Relaxed structures from a DFT study of an O vacancy near the interface of amorphous SiO2 on amorphous InGaZnO4 (model 2)

They can include metastable forms and reference structures, such as a clean host or a free molecule. Learned potentials proposed many of the starting structures, and made any amorphous part.

A reaction's end (Ga20H2In20O149Si35Zn20, charge +2), relaxed in r2SCAN:
246
Lattice="11 0 0 0 11 0 0 0 26.7144" pbc="T T T"
In 8.405 5.75 0.04
In 10.987 9.031 0.016
O 3.568 9.019 0.137
Zn 9.049 1.167 0.213
O 7.014 1.446 0.206
Zn 10.797 3.514 0.531
O 7.259 3.936 0.541
O 6.726 6.874 0.724
Zn 5.905 0.122 0.935
O 6.808 9.446 0.886
Ga 2.581 10.495 1.031
O 9.744 10.556 0.993
Zn 2.687 7.517 1.156
O 9.762 7.841 1.304
Zn 2.453 2.546 1.625
O 3.948 6.195 1.678
O 1.466 9.152 1.73
O 4.238 0.04 1.772
O 9.644 2.446 1.837
O 1.104 4.081 1.939
O 1.654 0.856 2.075
O 9.104 5.331 2.067
Zn 10.724 6.562 2.308
In 8.495 9.236 2.252
Zn 10.621 0.686 2.397
In 5.724 6.63 2.545
In 7.911 3.427 2.56
O 3.5 3.245 3.046
O 1.485 6.812 2.983
In 2.836 5.193 3.155
O 6.664 2.018 3.427
O 7.453 7.633 3.432
Ga 4.574 10.271 3.444
Ga 1.65 8.598 3.512
In 0.012 3.536 3.602
O 6.764 5.069 3.626
O 8.987 10.781 3.583
O 3.54 8.747 3.7
O 6.377 10.207 3.719
Ga 8.501 5.988 3.788
Zn 2.023 0.919 4.085
Zn 4.879 2.408 4.064
O 0.253 1.639 4.263
O 9.182 4.062 4.371
O 4.447 6.25 4.407
O 10.041 6.782 4.411
O 3.892 0.63 4.494
Ga 7.407 0.642 4.455
O 1.055 10.082 4.462
O 1.543 4.602 5.048
Zn 6.788 8.652 5.021
Zn 10.184 0.135 5.121
Ga 5.764 5.162 5.315
Ga 3.711 7.713 5.407
O 1.709 7.836 5.6
O 8.7 1.282 5.701
O 4.584 3.682 5.666
In 0.299 6.17 5.945
O 5.015 8.998 5.948
O 8.077 9.605 6.128
O 6.193 1.047 6.196
Ga 2.768 3.642 6.172
O 6.656 6.731 6.197
Ga 1.389 9.614 6.232
O 7.112 4.232 6.337
O 2.49 1.812 6.416
In 9.093 3.209 6.366
In 4.354 0.146 6.532
O 0.135 10.843 6.874
O 9.645 5.221 7.043
O 3.881 6.696 7.006
Zn 6.117 2.788 7.214
Ga 7.82 5.74 7.295
O 2.808 9.903 7.295
Zn 7.8 0.536 7.356
Ga 0.957 1.428 7.447
O 10.907 2.925 7.438
Zn 5.481 7.693 7.478
H 10.527 8.318 7.546
H 10.634 9.073 7.591
Ga 8.276 8.886 7.708
O 2.598 4.22 7.932
O 8.015 2.364 8.134
O 0.953 6.339 8.153
O 8.532 7.26 8.307
Ga 2.907 6.044 8.392
O 4.541 0.582 8.623
Zn 0.031 4.513 8.586
Zn 3.292 2.597 8.894
O 5.315 3.15 8.92
O 8.152 10.241 8.892
O 7.187 5.297 9.036
O 5.51 8.689 9.042
O 1.707 1.397 9.128
In 3.645 9.726 9.216
Ga 0.718 7.726 9.55
O 2.597 7.747 9.637
Ga 8.622 2.68 9.822
O 4.162 5.806 9.801
Ga 5.643 4.696 9.885
Ga 8.709 6.12 9.895
O 0.388 9.513 10.034
O 9.962 1.448 10.108
O 9.509 4.361 10.131
Zn 9.691 10.522 10.12
In 5.349 1.423 10.389
O 10.341 6.966 10.422
Ga 0.675 1.97 10.525
In 6.836 8.905 10.605
O 3.714 2.638 10.844
O 1.048 3.79 10.839
O 7.349 2.14 11.093
O 3.413 10.509 11.094
Ga 3.695 7.054 11.218
O 7.849 7.082 11.218
O 5.986 10.681 11.387
O 8.625 9.698 11.613
Ga 2.739 3.869 11.695
O 5.923 4.737 11.709
In 1.499 10.095 11.745
Zn 10.617 4.678 11.942
O 5.291 7.899 11.926
O 0.871 1.083 12.108
O 3.001 5.636 12.271
O 2.663 8.217 12.348
In 9.616 7.913 12.367
In 7.52 0.379 12.571
Zn 6.934 3.388 12.659
In 6.678 6.351 12.838
In 4.287 9.672 12.878
O 10.759 6.27 12.964
Zn 1.45 6.998 13.266
O 0.255 9.088 13.288
O 2.578 3.368 13.449
O 6.151 1.891 13.525
O 8.082 4.732 13.515
O 10.339 3.468 13.613
O 9.002 0.752 13.838
O 2.406 10.481 13.821
In 0.916 2.079 13.918
O 8.112 7.562 13.877
O 5.644 10.515 14.19
In 3.44 5.02 14.323
O 5.25 6.194 14.423
Si 1.096 9.839 14.501
Si 9.177 4.114 14.584
Si 5.596 1.029 14.799
O 0.145 0.059 15.025
O 2.155 6.452 15.133
Si 9.498 0.004 15.155
O 4.115 1.5 15.251
O 8.895 9.527 15.301
O 8.301 3.042 15.429
Si 8.125 8.124 15.4
O 3.989 8.228 15.579
O 9.833 5.058 15.743
Si 5.26 7.222 15.721
O 1.385 8.859 15.736
O 1.613 2.464 15.756
O 6.559 8.138 15.832
O 6.582 1.197 16.079
Si 2.498 7.745 16.077
Si 3.135 2.382 16.173
O 3.867 3.947 16.184
O 9.167 0.801 16.505
Si 7.982 1.894 16.517
O 8.876 7.286 16.531
O 5.028 6.213 16.96
Si 9.391 5.866 17.086
Si 4.625 4.73 17.458
O 3.152 1.91 17.698
O 2.552 7.541 17.655
O 5.911 3.902 17.879
O 8.207 5.112 17.885
O 7.993 2.467 18.018
O 10.559 6.171 18.158
O 0.729 0.763 18.424
Si 7.4 3.872 18.526
O 3.602 4.814 18.672
Si 1.994 1.754 18.813
Si 2.567 7.917 19.234
O 1.376 3.18 19.252
O 9.848 9.759 19.263
O 2.982 9.45 19.504
Si 10.832 0.035 19.579
Si 10.84 6.541 19.723
O 1.115 7.522 19.796
O 2.859 1.08 20.008
O 3.636 7.025 20.034
O 7.387 3.912 20.13
Si 3.766 5.432 20.174
O 9.896 1.118 20.366
O 9.663 7.409 20.438
O 0.093 5.135 20.505
Si 9.265 8.971 20.605
Si 2.53 10.601 20.563
Si 1.226 3.98 20.652
O 0.932 10.494 20.653
O 5.223 5.194 20.751
O 2.616 4.725 21.049
O 7.672 9.029 20.959
Si 6.498 4.456 21.371
Si 9.365 0.57 21.805
O 0.943 2.848 21.771
O 9.788 9.956 21.848
O 7.743 0.52 21.912
O 3.154 10.489 22.022
O 7.325 5.515 22.236
Si 7.211 9.99 22.212
O 5.946 3.227 22.261
O 5.619 9.859 22.295
O 10.014 1.491 22.962
Si 4.395 10.608 23.018
Si 0.437 2.245 23.166
O 4.891 1.096 23.389
O 9.605 4.957 23.377
O 8.857 7.386 23.371
Si 8.26 5.875 23.495
Si 5.352 2.615 23.606
O 7.793 9.689 23.711
O 1.383 1.204 24.001
O 4.004 3.375 24.164
O 0.466 3.458 24.228
O 0.94 5.993 24.241
Si 8.868 8.663 24.361
O 3.918 9.921 24.395
Si 10.776 4.882 24.457
O 6.487 2.78 24.771
O 3.217 7.342 24.785
O 10.291 9.221 24.818
O 7.546 5.616 24.896
Si 4.027 8.637 25.346
Si 2.054 6.36 25.352
O 5.603 8.274 25.429
Si 1.225 1.25 25.619
Si 3.489 3.524 25.68
O 8.194 8.148 25.788
O 2.757 4.949 25.887
O 10.244 4.911 26.02
O 10.814 1.812 26.201
O 2.41 2.347 26.218
O 1.551 10.786 26.22
Si 6.38 2.89 26.381
Si 6.76 8.217 26.521
O 1.296 7.123 26.568
O 4.769 3.176 26.673

A reaction's end (Ga20H2In20O149Si35Zn20, charge +2), relaxed in r2SCAN:
246
Lattice="11 0 0 0 11 0 0 0 26.7144" pbc="T T T"
In 8.354 5.775 0.025
In 10.948 9.047 0.007
O 3.522 9.052 0.125
Zn 9.009 1.169 0.218
O 6.982 1.45 0.183
Zn 10.758 3.519 0.508
O 7.225 3.942 0.508
O 6.665 6.891 0.719
Zn 5.86 0.145 0.926
O 6.764 9.468 0.872
O 9.708 10.557 0.988
Ga 2.534 10.496 1.064
Zn 2.648 7.566 1.16
O 9.694 7.845 1.239
Zn 2.418 2.51 1.637
O 3.882 6.244 1.667
O 4.201 0.059 1.772
O 9.6 2.455 1.837
O 1.442 9.125 1.775
O 1.07 4.058 1.907
O 9.048 5.348 2.027
O 1.603 0.836 2.109
Zn 10.678 6.592 2.241
In 8.446 9.236 2.243
Zn 10.559 0.659 2.425
In 7.855 3.457 2.534
In 5.646 6.689 2.556
O 3.553 3.287 2.919
In 2.794 5.184 3.116
O 1.375 6.773 3.095
O 6.616 2.036 3.393
O 7.371 7.679 3.41
Ga 4.552 10.289 3.444
In 10.942 3.477 3.534
O 6.706 5.088 3.592
Ga 1.633 8.602 3.583
O 8.937 10.788 3.563
Ga 8.415 6.026 3.729
O 3.537 8.761 3.683
O 6.349 10.225 3.741
Zn 4.825 2.421 4.028
Zn 1.937 0.857 4.151
O 0.183 1.618 4.27
O 9.16 4.12 4.337
O 9.904 6.939 4.284
Ga 7.358 0.681 4.435
O 4.385 6.256 4.401
O 3.833 0.648 4.482
O 0.946 10.065 4.541
O 1.534 4.517 4.954
Zn 10.102 0.115 5.141
Zn 6.857 8.713 5.087
Ga 5.715 5.164 5.297
Ga 3.718 7.739 5.432
In 0.302 6.187 5.544
O 1.742 7.871 5.521
O 4.537 3.676 5.614
O 8.645 1.335 5.656
O 5.005 9.054 5.961
O 6.634 6.748 6.091
O 6.162 1 6.204
Ga 2.744 3.633 6.156
O 8.159 9.613 6.221
In 9.017 3.25 6.344
O 7.048 4.234 6.348
O 2.413 1.815 6.415
Ga 1.169 9.539 6.352
In 4.288 0.125 6.499
O 9.576 5.326 6.878
O 0.024 10.916 6.93
O 3.966 6.756 7.036
Zn 6.157 2.717 7.221
Ga 7.786 5.825 7.241
Zn 7.828 0.375 7.307
H 10.578 8.48 7.33
O 2.692 9.867 7.303
Ga 0.874 1.478 7.447
O 10.835 2.998 7.45
O 1.164 6.188 7.524
Zn 5.599 7.783 7.465
Ga 8.994 8.806 7.622
O 2.681 4.185 7.94
H 0.675 6.93 7.909
O 8.018 2.229 8.152
Zn 10.982 4.699 8.308
Ga 2.999 6.007 8.365
O 8.151 7.365 8.384
O 4.45 0.608 8.583
Zn 3.28 2.533 8.87
O 5.341 3.093 8.928
O 8.332 10.047 8.901
O 7.253 5.15 8.96
O 1.645 1.377 9.129
O 5.329 8.643 9.109
In 3.57 9.757 9.165
O 10.501 6.235 9.475
O 2.347 7.368 9.733
Ga 5.709 4.645 9.846
O 4.297 5.815 9.752
Ga 8.572 2.592 9.857
Ga 8.676 5.973 9.859
O 9.965 1.407 10.162
Zn 9.642 10.532 10.246
In 5.333 1.395 10.347
Ga 0.635 7.288 10.424
In 6.964 8.89 10.354
Ga 0.67 1.967 10.552
O 9.156 4.218 10.568
O 3.697 2.606 10.839
O 0.022 9.06 10.752
O 1.046 3.741 10.963
O 3.305 10.518 11.029
O 7.287 2.017 11.117
Ga 3.816 6.987 11.177
O 8.148 7.133 11.211
O 5.922 10.606 11.311
Ga 2.762 3.845 11.718
O 6.033 4.765 11.661
O 8.489 9.784 11.721
Zn 10.525 4.594 11.917
O 5.441 7.838 11.867
In 1.51 10.085 11.898
O 0.096 6.564 12.13
O 0.843 1.062 12.156
O 3.083 5.619 12.268
O 2.817 8.228 12.295
In 9.633 8.201 12.481
In 7.385 0.368 12.636
Zn 7.011 3.387 12.586
In 4.42 9.662 12.708
In 6.812 6.371 12.773
Zn 1.566 7.113 13.322
O 2.648 3.378 13.492
O 6.129 1.992 13.569
O 8.095 4.715 13.564
O 0.39 8.897 13.58
O 10.422 3.612 13.675
O 8.976 0.749 13.842
In 0.952 2.134 13.915
O 8.322 7.429 13.943
O 2.454 10.454 13.857
O 5.675 10.585 14.118
In 3.521 5.057 14.309
O 5.327 6.213 14.378
Si 9.187 4.132 14.637
Si 1.194 9.862 14.664
Si 5.585 1.082 14.803
O 0.165 0.075 15.024
Si 9.514 0.006 15.14
O 2.187 6.536 15.115
O 8.981 9.491 15.236
O 4.099 1.489 15.283
Si 8.219 8.095 15.431
O 8.4 3.012 15.482
O 4.079 8.211 15.634
Si 5.348 7.204 15.697
O 1.606 2.487 15.771
O 9.814 5.141 15.756
O 6.634 8.146 15.751
O 1.553 8.99 15.959
O 6.582 1.214 16.081
Si 2.591 7.769 16.146
Si 3.132 2.413 16.181
O 3.891 3.968 16.176
O 9.147 0.728 16.523
Si 7.999 1.859 16.54
O 8.89 7.329 16.658
O 5.16 6.175 16.93
Si 9.387 5.874 17.151
Si 4.669 4.727 17.459
O 3.144 1.955 17.708
O 2.65 7.441 17.7
O 5.914 3.852 17.91
O 8.201 5.079 17.9
O 8.009 2.429 18.039
O 10.568 6.123 18.212
O 0.716 0.773 18.403
Si 7.408 3.829 18.552
O 3.62 4.864 18.646
Si 1.976 1.764 18.809
O 9.826 9.758 19.247
O 1.357 3.186 19.26
Si 2.595 7.897 19.263
O 3.006 9.439 19.485
Si 10.821 0.03 19.555
Si 10.86 6.541 19.764
O 1.119 7.542 19.782
O 2.844 1.072 19.989
O 3.625 7.015 20.119
O 7.417 3.862 20.154
Si 3.79 5.42 20.173
O 9.901 1.119 20.347
O 9.675 7.414 20.454
Si 2.523 10.589 20.536
O 0.145 5.155 20.566
Si 9.257 8.976 20.601
O 0.927 10.463 20.606
Si 1.25 3.968 20.675
O 5.269 5.186 20.68
O 7.662 9.029 20.946
O 2.671 4.666 21.047
Si 6.503 4.438 21.366
Si 9.351 0.578 21.784
O 0.958 2.829 21.782
O 9.782 9.967 21.833
O 7.728 0.525 21.871
O 3.13 10.48 22
O 5.893 3.237 22.249
O 7.315 5.51 22.221
Si 7.19 10 22.189
O 5.597 9.868 22.27
O 9.988 1.505 22.941
Si 4.368 10.606 23
Si 0.416 2.241 23.171
O 4.857 1.096 23.366
O 9.587 4.973 23.362
O 8.82 7.401 23.355
Si 8.239 5.885 23.485
Si 5.305 2.617 23.596
O 7.769 9.71 23.688
O 1.341 1.189 24.011
O 3.952 3.365 24.157
O 0.437 3.462 24.221
O 0.912 5.998 24.248
Si 8.827 8.674 24.352
O 3.873 9.921 24.37
Si 10.746 4.887 24.453
O 6.449 2.784 24.748
O 3.173 7.347 24.801
O 10.25 9.227 24.809
O 7.512 5.623 24.877
Si 3.981 8.652 25.342
Si 2.018 6.357 25.37
O 5.556 8.295 25.42
Si 1.181 1.241 25.63
Si 3.447 3.513 25.679
O 8.133 8.161 25.765
O 2.72 4.94 25.89
O 10.199 4.917 26.006
O 10.767 1.813 26.191
O 2.371 2.331 26.217
O 1.493 10.778 26.247
Si 6.346 2.892 26.36
Si 6.708 8.233 26.516
O 1.255 7.119 26.587
O 4.737 3.165 26.652

A reaction's end (Ga20H2In20O149Si35Zn20, charge +2), relaxed in r2SCAN:
246
Lattice="11 0 0 0 11 0 0 0 26.7144" pbc="T T T"
In 8.402 5.75 0.04
In 10.987 9.032 0.019
O 3.566 9.021 0.14
Zn 9.048 1.169 0.217
O 7.011 1.447 0.209
Zn 10.796 3.517 0.534
O 7.257 3.935 0.542
O 6.721 6.873 0.725
Zn 5.903 0.122 0.937
O 6.808 9.446 0.888
Ga 2.579 10.497 1.036
O 9.743 10.557 0.995
Zn 2.684 7.518 1.159
O 9.762 7.844 1.309
Zn 2.451 2.546 1.629
O 3.944 6.196 1.681
O 1.465 9.153 1.734
O 4.238 0.04 1.776
O 9.643 2.448 1.841
O 1.102 4.082 1.944
O 1.653 0.857 2.082
O 9.101 5.332 2.068
Zn 10.722 6.562 2.312
In 8.493 9.237 2.255
Zn 10.619 0.687 2.401
In 5.722 6.629 2.546
In 7.908 3.427 2.561
O 3.499 3.247 3.048
O 1.483 6.813 2.986
In 2.832 5.194 3.157
O 6.664 2.018 3.432
O 7.45 7.632 3.433
Ga 4.573 10.271 3.448
Ga 1.648 8.598 3.515
In 0.009 3.535 3.605
O 6.76 5.067 3.628
O 8.986 10.784 3.584
O 3.538 8.748 3.705
O 6.377 10.207 3.721
Ga 8.499 5.987 3.79
Zn 2.022 0.921 4.093
Zn 4.877 2.408 4.066
O 0.25 1.639 4.268
O 9.18 4.063 4.373
O 4.443 6.25 4.409
O 10.039 6.781 4.413
O 3.893 0.631 4.498
Ga 7.407 0.641 4.459
O 1.053 10.082 4.465
Zn 6.788 8.649 5.022
Zn 10.181 0.132 5.125
O 1.54 4.601 5.051
Ga 5.76 5.161 5.316
Ga 3.71 7.713 5.411
O 1.706 7.835 5.604
O 8.699 1.282 5.706
O 4.582 3.68 5.669
In 0.297 6.169 5.948
O 5.016 8.998 5.949
O 8.09 9.598 6.115
O 6.194 1.044 6.202
Ga 2.765 3.64 6.173
O 6.653 6.73 6.198
Ga 1.387 9.613 6.235
O 7.109 4.232 6.339
O 2.481 1.81 6.411
In 9.09 3.211 6.369
In 4.355 0.142 6.535
O 0.132 10.839 6.879
O 9.641 5.224 7.047
O 3.881 6.696 7.009
Zn 6.114 2.788 7.216
Ga 7.815 5.741 7.298
O 2.808 9.9 7.296
Zn 7.8 0.541 7.362
Ga 0.952 1.427 7.447
O 10.905 2.927 7.439
Zn 5.482 7.695 7.48
H 10.52 8.323 7.559
H 10.635 9.078 7.61
Ga 8.291 8.89 7.699
O 2.599 4.215 7.933
O 8.014 2.369 8.137
O 0.954 6.335 8.156
O 8.519 7.264 8.311
Ga 2.906 6.04 8.393
O 4.532 0.586 8.624
Zn 0.028 4.514 8.591
Zn 3.292 2.59 8.893
O 5.315 3.148 8.923
O 8.156 10.243 8.884
O 7.186 5.295 9.038
O 5.504 8.692 9.043
O 1.703 1.395 9.127
In 3.64 9.727 9.218
Ga 0.719 7.726 9.552
O 2.597 7.747 9.64
Ga 8.62 2.681 9.825
O 4.16 5.804 9.802
Ga 5.641 4.694 9.888
Ga 8.707 6.12 9.895
O 0.389 9.513 10.034
O 9.96 1.448 10.108
O 9.507 4.361 10.134
Zn 9.691 10.522 10.119
In 5.346 1.423 10.393
O 10.338 6.968 10.42
Ga 0.673 1.968 10.525
In 6.834 8.901 10.602
O 3.71 2.636 10.844
O 1.045 3.789 10.839
O 7.348 2.139 11.095
O 3.412 10.51 11.096
Ga 3.693 7.053 11.218
O 7.847 7.079 11.219
O 5.984 10.679 11.384
O 8.623 9.696 11.608
Ga 2.736 3.868 11.694
O 5.92 4.735 11.711
In 1.497 10.094 11.747
Zn 10.614 4.674 11.944
O 5.289 7.897 11.926
O 0.868 1.081 12.108
O 2.998 5.635 12.271
O 2.662 8.215 12.35
In 9.614 7.912 12.366
In 7.517 0.375 12.571
Zn 6.932 3.386 12.662
In 6.676 6.35 12.839
In 4.284 9.669 12.878
O 10.757 6.268 12.963
Zn 1.449 6.994 13.265
O 0.252 9.086 13.288
O 2.577 3.365 13.449
O 6.147 1.889 13.525
O 8.081 4.73 13.516
O 10.336 3.464 13.614
O 8.998 0.745 13.839
O 2.403 10.479 13.822
In 0.915 2.076 13.919
O 8.111 7.561 13.876
O 5.643 10.512 14.187
In 3.439 5.016 14.323
O 5.249 6.191 14.423
Si 1.093 9.836 14.501
Si 9.175 4.109 14.585
Si 5.594 1.025 14.799
O 0.143 0.056 15.025
O 2.154 6.448 15.132
Si 9.496 -0.001 15.156
O 4.114 1.494 15.253
O 8.897 9.521 15.306
O 8.296 3.038 15.428
Si 8.123 8.12 15.401
O 3.987 8.224 15.58
O 9.831 5.051 15.746
Si 5.258 7.219 15.721
O 1.383 8.855 15.735
O 1.612 2.46 15.756
O 6.557 8.135 15.832
O 6.581 1.19 16.079
Si 2.496 7.74 16.076
Si 3.133 2.378 16.174
O 3.867 3.942 16.183
O 9.166 0.799 16.505
Si 7.979 1.889 16.517
O 8.871 7.278 16.53
O 5.029 6.208 16.959
Si 9.387 5.86 17.088
Si 4.623 4.726 17.458
O 3.15 1.909 17.699
O 2.549 7.535 17.654
O 5.906 3.895 17.883
O 8.202 5.106 17.886
O 7.989 2.462 18.018
O 10.553 6.166 18.162
O 0.726 0.761 18.425
Si 7.396 3.866 18.528
O 3.598 4.813 18.67
Si 1.992 1.751 18.814
Si 2.564 7.913 19.233
O 1.374 3.177 19.254
O 9.844 9.758 19.265
O 2.978 9.448 19.499
Si 10.83 0.033 19.58
Si 10.837 6.538 19.725
O 1.113 7.519 19.795
O 2.856 1.076 20.009
O 3.634 7.024 20.033
O 7.386 3.905 20.133
Si 3.765 5.43 20.172
O 9.896 1.116 20.368
O 9.662 7.407 20.442
O 0.093 5.133 20.508
Si 9.263 8.97 20.608
Si 2.527 10.596 20.561
Si 1.226 3.978 20.654
O 5.224 5.193 20.744
O 0.93 10.489 20.653
O 2.617 4.723 21.049
O 7.67 9.029 20.963
Si 6.496 4.454 21.371
Si 9.364 0.569 21.807
O 0.945 2.847 21.774
O 7.743 0.52 21.916
O 9.786 9.955 21.851
O 3.152 10.48 22.019
O 7.323 5.511 22.237
Si 7.211 9.991 22.217
O 5.937 3.229 22.262
O 5.619 9.86 22.301
O 10.014 1.49 22.964
Si 4.39 10.607 23.019
Si 0.437 2.245 23.169
O 4.879 1.098 23.386
O 9.604 4.958 23.378
O 8.852 7.386 23.372
Si 8.258 5.873 23.495
Si 5.345 2.615 23.607
O 7.793 9.69 23.716
O 1.382 1.205 24.006
O 3.998 3.378 24.168
O 0.464 3.459 24.23
O 0.938 5.994 24.243
Si 8.867 8.661 24.364
O 3.912 9.923 24.397
Si 10.774 4.883 24.459
O 6.481 2.777 24.772
O 3.216 7.343 24.789
O 10.29 9.217 24.821
O 7.542 5.614 24.896
Si 4.025 8.639 25.349
Si 2.052 6.361 25.354
O 5.602 8.28 25.431
Si 1.223 1.252 25.624
Si 3.486 3.526 25.684
O 8.192 8.144 25.791
O 2.754 4.951 25.891
O 10.242 4.913 26.022
O 10.811 1.814 26.204
O 2.407 2.349 26.223
O 1.548 10.788 26.226
Si 6.377 2.89 26.382
Si 6.758 8.217 26.523
O 1.294 7.125 26.57
O 4.767 3.178 26.676

A reaction's end (Ga20H2In20O149Si35Zn20, charge +2), relaxed in HSE06:
246
Lattice="11 0 0 0 11 0 0 0 26.7144" pbc="T T T"
In 8.352 5.663 0.007
In 10.974 9.041 0.033
O 3.534 9.05 0.122
Zn 9.03 1.157 0.219
O 6.972 1.403 0.203
Zn 10.779 3.508 0.534
O 7.224 3.882 0.546
O 6.73 6.839 0.7
Zn 5.872 0.058 0.918
O 6.809 9.405 0.901
O 9.738 10.562 1.01
Ga 2.545 10.506 1.071
Zn 2.668 7.56 1.181
O 9.773 7.873 1.321
Zn 2.451 2.513 1.679
O 3.949 6.236 1.668
O 4.218 0.035 1.785
O 9.606 2.438 1.825
O 1.446 9.162 1.776
O 1.088 4.054 1.945
O 9.084 5.322 2.015
O 1.659 0.84 2.16
Zn 10.728 6.549 2.264
In 8.495 9.219 2.255
Zn 10.609 0.683 2.415
In 5.727 6.612 2.519
In 7.882 3.39 2.572
O 3.541 3.293 3.013
O 1.483 6.815 2.963
In 2.829 5.208 3.105
O 7.431 7.617 3.412
O 6.642 1.998 3.467
Ga 4.518 10.282 3.459
In 0.006 3.507 3.593
O 6.755 5.059 3.599
Ga 1.597 8.6 3.579
O 8.92 10.745 3.592
Ga 8.497 5.988 3.722
O 3.491 8.768 3.721
O 6.303 10.18 3.773
Zn 4.836 2.378 4.077
O 0.176 1.614 4.244
Zn 1.951 0.849 4.256
O 9.177 4.069 4.319
O 4.428 6.252 4.38
O 10.039 6.756 4.359
Ga 7.369 0.59 4.473
O 3.871 0.606 4.569
O 0.932 10.018 4.594
O 1.527 4.591 5.005
Zn 6.768 8.614 5.039
Zn 10.12 0.09 5.133
Ga 5.734 5.163 5.273
Ga 3.661 7.694 5.383
O 8.665 1.34 5.649
O 1.708 7.798 5.551
O 4.572 3.682 5.66
In 0.321 6.163 5.867
O 4.953 8.947 6.011
Ga 2.756 3.67 6.132
O 7.992 9.628 6.135
O 6.597 6.729 6.173
O 6.178 1.018 6.298
O 2.345 1.876 6.297
In 9.045 3.263 6.297
O 7.066 4.234 6.315
Ga 1.143 9.487 6.418
In 4.418 10.979 6.56
O 0.032 10.944 6.919
O 9.572 5.281 6.964
O 3.793 6.652 6.979
Zn 6.085 2.786 7.198
Ga 7.78 5.757 7.206
Zn 7.938 0.649 7.343
Ga 0.861 1.525 7.335
O 2.698 9.947 7.284
O 10.829 3 7.412
Zn 5.297 7.611 7.554
H 0.261 8.553 7.688
H 9.623 7.458 7.755
Ga 7.833 9.053 7.802
O 2.675 4.194 7.916
O 0.904 6.193 8.021
O 8.056 2.49 8.124
O 8.726 7.422 8.098
Ga 2.843 6.028 8.403
Zn 10.919 4.569 8.516
O 4.354 0.762 8.61
O 6.308 8.606 8.744
O 8.312 10.46 8.845
Zn 3.378 2.673 8.854
O 5.449 3.212 8.982
O 7.242 5.534 8.988
O 1.637 1.429 9.081
Ga 0.676 7.875 9.242
In 2.695 10.554 9.223
O 2.458 7.554 9.618
O 4.289 5.927 9.71
Ga 8.656 2.727 9.807
Ga 5.735 4.807 9.856
Ga 8.768 6.208 9.889
O 0.657 9.735 10.011
Zn 9.821 10.565 10.002
O 9.521 4.447 10.128
O 9.983 1.528 10.193
O 10.287 7.26 10.246
In 5.378 1.463 10.359
Ga 0.692 1.999 10.584
In 6.842 8.922 10.685
O 3.703 2.635 10.814
O 1.075 3.781 10.904
O 7.386 2.179 11.082
Ga 3.631 7.096 11.125
O 3.35 10.573 11.132
O 7.888 7.098 11.248
O 6.017 10.73 11.355
O 8.69 9.74 11.552
Ga 2.778 3.882 11.706
O 6.002 4.78 11.679
O 5.286 7.938 11.835
In 1.484 10.079 11.937
Zn 10.625 4.653 11.957
O 0.905 1.103 12.162
O 3.072 5.651 12.231
In 9.616 7.962 12.346
O 2.695 8.244 12.349
In 7.617 0.453 12.464
Zn 6.923 3.404 12.668
O 10.786 6.327 12.8
In 6.689 6.372 12.845
In 4.3 9.684 12.819
Zn 1.45 7.044 13.262
O 0.271 9.042 13.409
O 6.194 1.853 13.488
O 2.596 3.425 13.466
O 10.321 3.475 13.625
O 8.056 4.728 13.578
O 8.99 0.68 13.865
In 0.933 2.134 13.939
O 8.121 7.585 13.871
O 2.402 10.446 13.915
O 5.564 10.503 14.179
In 3.45 5.081 14.315
O 5.246 6.258 14.408
Si 9.16 4.092 14.617
Si 1.097 9.837 14.623
Si 5.592 1.015 14.758
O 0.137 0.063 15.08
O 2.151 6.498 15.111
O 4.138 1.572 15.204
Si 9.493 10.966 15.191
Si 8.129 8.105 15.411
O 8.961 9.468 15.36
O 8.315 3.001 15.456
O 3.986 8.236 15.639
Si 5.269 7.254 15.733
O 1.635 2.489 15.759
O 9.844 5.028 15.76
O 6.561 8.177 15.817
O 1.387 8.872 15.863
O 6.568 1.162 16.046
Si 2.503 7.741 16.122
Si 3.162 2.419 16.158
O 3.871 3.991 16.178
O 9.131 0.754 16.533
Si 7.953 1.847 16.525
O 8.805 7.206 16.536
O 5.08 6.216 16.95
Si 9.392 5.824 17.108
Si 4.648 4.747 17.456
O 3.179 1.919 17.672
O 2.572 7.457 17.682
O 5.925 3.903 17.858
O 8.257 5.03 17.928
O 7.939 2.401 18.029
O 10.564 6.179 18.152
O 0.76 0.756 18.406
Si 7.393 3.82 18.541
O 3.637 4.833 18.676
Si 2.028 1.74 18.792
Si 2.581 7.887 19.248
O 9.879 9.752 19.241
O 1.413 3.159 19.252
O 2.993 9.424 19.471
Si 10.86 0.028 19.559
Si 10.852 6.528 19.72
O 1.13 7.501 19.804
O 2.903 1.049 19.965
O 7.359 3.852 20.139
O 3.648 7.019 20.07
Si 3.784 5.427 20.188
O 9.922 1.11 20.335
O 9.682 7.407 20.426
O 0.11 5.113 20.48
Si 2.559 10.58 20.531
Si 1.245 3.963 20.646
Si 9.288 8.971 20.581
O 0.963 10.491 20.628
O 5.235 5.188 20.765
O 7.696 9.031 20.931
O 2.629 4.712 21.043
Si 6.497 4.431 21.381
Si 9.385 0.567 21.773
O 0.964 2.84 21.77
O 9.812 9.957 21.815
O 7.767 0.514 21.877
O 3.186 10.46 21.983
O 7.352 5.491 22.209
Si 7.24 9.988 22.188
O 5.929 3.225 22.282
O 5.65 9.856 22.28
O 10.025 1.489 22.929
Si 4.412 10.585 22.996
Si 0.442 2.24 23.161
O 4.882 1.078 23.37
O 9.618 4.966 23.368
O 8.847 7.381 23.361
Si 8.267 5.867 23.476
Si 5.329 2.594 23.614
O 7.827 9.694 23.683
O 1.368 1.199 24.013
O 3.979 3.343 24.173
O 0.457 3.453 24.215
O 0.943 5.984 24.258
Si 8.87 8.652 24.357
O 3.922 9.894 24.361
Si 10.776 4.878 24.457
O 6.459 2.747 24.78
O 3.212 7.336 24.798
O 10.288 9.192 24.833
O 7.533 5.596 24.86
Si 4.011 8.638 25.35
Si 2.053 6.356 25.369
O 5.584 8.279 25.455
Si 1.203 1.258 25.63
Si 3.467 3.509 25.686
O 8.177 8.143 25.768
O 2.76 4.943 25.889
O 10.222 4.898 26.007
O 10.788 1.817 26.19
O 2.38 2.35 26.23
O 1.521 10.806 26.257
Si 6.343 2.841 26.388
Si 6.76 8.192 26.52
O 1.296 7.122 26.578
O 4.742 3.146 26.673
